Relaxed surfaces of BaPtP (P213)

Miller indices refer to the conventional cell with roughly a = 6.5 Å. A slab's termination, or an adsorbate's site, needn't be the most stable one. Unless it was free, the lattice is the bulk crystal's, which may come from another functional.

A (110) slab (12 Ba, 12 P and 12 Pt atoms), relaxed in r2SCAN:
36
Lattice="6.5703 0 0 0 9.2918 0 0 0 29.4911" pbc="T T F"
Ba 4.197 6.787 8.04
Ba 2.403 1.412 8.822
P 4.356 3.851 9.061
Pt 0.592 7.961 9.284
P 5.401 0.084 9.666
Pt 5.91 2.325 9.912
Pt 2.602 4.621 10.407
P 2.262 6.93 10.469
Ba 5.863 5.675 11.23
Pt 3.942 8.408 11.239
P 1.06 3.104 11.277
Ba 0.757 0.015 12.352
Ba 4.043 2.335 12.511
Pt 0.668 3.241 13.593
Ba 2.56 5.925 13.569
P 4.366 8.495 13.565
P 5.507 4.654 14.369
Pt 5.932 6.976 14.499
Pt 2.647 9.285 14.992
P 2.222 2.315 15.123
Ba 5.845 1.044 15.922
Pt 3.953 3.728 15.898
P 1.081 7.765 15.926
Ba 0.757 4.634 16.981
Ba 4.042 6.954 17.139
P 4.345 3.865 18.214
Ba 2.578 1.294 18.261
Pt 0.657 7.853 18.252
P 5.547 0.039 19.022
Pt 5.887 2.348 19.084
Pt 2.625 4.644 19.579
P 2.116 6.885 19.825
Pt 3.877 8.3 20.208
P 1.071 3.118 20.43
Ba 5.688 5.557 20.669
Ba 0.911 0.182 21.451

A (110) slab with Ba2 beyond the crystal's formula (14 Ba, 12 P and 12 Pt atoms), relaxed in r2SCAN:
38
Lattice="6.5703 0 0 0 9.2918 0 0 0 29.9844" pbc="T T F"
Ba 0.766 0.009 8.181
Ba 4.057 2.333 8.252
P 4.373 8.583 9.1
Ba 2.529 5.904 9.205
Pt 0.594 3.162 9.41
P 5.471 4.675 9.887
Pt 5.912 6.991 10.051
Pt 2.637 9.25 10.594
P 2.25 2.286 10.748
Ba 5.824 1.013 11.549
Pt 3.953 3.753 11.488
P 1.089 7.706 11.501
Ba 0.731 4.655 12.56
Ba 4.032 6.973 12.784
Ba 2.537 1.283 13.831
P 4.363 3.856 13.812
Pt 0.648 7.895 13.827
P 5.481 0 14.628
Pt 5.914 2.33 14.76
Pt 2.629 4.639 15.224
P 2.196 6.969 15.356
P 1.078 3.113 16.173
Ba 5.823 5.685 16.154
Pt 3.933 8.366 16.157
Ba 0.747 9.287 17.201
Ba 4.016 2.314 17.424
Ba 2.539 5.955 18.435
Pt 0.668 3.216 18.497
P 4.374 8.555 18.483
P 5.535 4.683 19.236
Pt 5.922 7.011 19.39
Pt 2.627 9.27 19.934
P 2.186 2.294 20.097
Pt 3.88 3.807 20.574
Ba 5.814 1.065 20.779
P 1.088 7.678 20.885
Ba 0.772 4.636 21.732
Ba 4.051 6.96 21.803

A (110) slab with P2Pt2 beyond the crystal's formula (10 Ba, 12 P and 12 Pt atoms), relaxed in r2SCAN:
34
Lattice="6.5703 0 0 0 9.2918 0 0 0 27.4148" pbc="T T F"
Ba 2.466 1.165 7.697
P 4.271 3.63 8.043
Pt 0.672 8.038 8.5
P 5.4 0.076 8.762
Pt 5.907 2.302 8.913
Pt 2.626 4.568 9.33
P 2.425 6.866 9.356
Ba 5.797 5.715 9.909
P 1.059 3.092 10.221
Pt 3.944 8.377 10.279
Ba 0.775 0.001 11.383
Ba 4.042 2.326 11.474
Ba 2.549 5.876 12.503
Pt 0.683 3.22 12.552
P 4.346 8.502 12.585
P 5.521 4.636 13.297
Pt 5.916 6.947 13.416
Pt 2.631 0.021 13.999
P 2.236 2.333 14.118
P 1.061 7.758 14.83
Ba 5.834 1.092 14.912
Pt 3.968 3.748 14.863
Ba 0.757 4.643 15.941
Ba 4.06 6.968 16.032
Pt 0.659 7.884 17.136
P 4.344 3.877 17.194
Ba 2.511 1.254 17.506
P 5.71 0.103 18.059
Pt 5.911 2.401 18.085
Pt 2.622 4.667 18.502
P 2.114 6.893 18.653
Pt 3.957 8.222 18.915
P 0.986 3.339 19.372
Ba 5.751 5.804 19.717

A (110) slab with Ba4 beyond the crystal's formula (12 Ba, 8 P and 8 Pt atoms), relaxed in r2SCAN:
28
Lattice="6.5703 0 0 0 9.2918 0 0 0 27.4148" pbc="T T F"
Ba 5.484 1.495 8.041
Ba 0.908 4.845 9.188
Ba 4.06 6.984 9.244
P 4.471 3.921 10.065
Ba 2.474 1.258 10.325
Pt 0.602 7.838 10.441
P 5.417 0.042 10.797
Pt 6.003 2.373 11.113
Pt 2.707 4.563 11.599
P 2.276 6.909 11.729
Pt 3.992 8.376 12.495
P 1.138 3.089 12.603
Ba 5.84 5.638 12.59
Ba 0.775 0.007 13.563
Ba 4.06 2.316 13.852
Ba 2.554 5.977 14.825
P 4.423 8.526 14.812
Pt 0.707 3.239 14.92
P 5.561 4.706 15.686
Pt 5.992 7.052 15.816
Pt 2.718 9.242 16.302
P 2.132 2.281 16.618
Pt 3.887 3.776 16.974
Ba 5.759 1.065 17.089
P 1.186 7.693 17.349
Ba 0.775 4.631 18.17
Ba 4.194 6.77 18.226
Ba 2.199 0.828 19.373
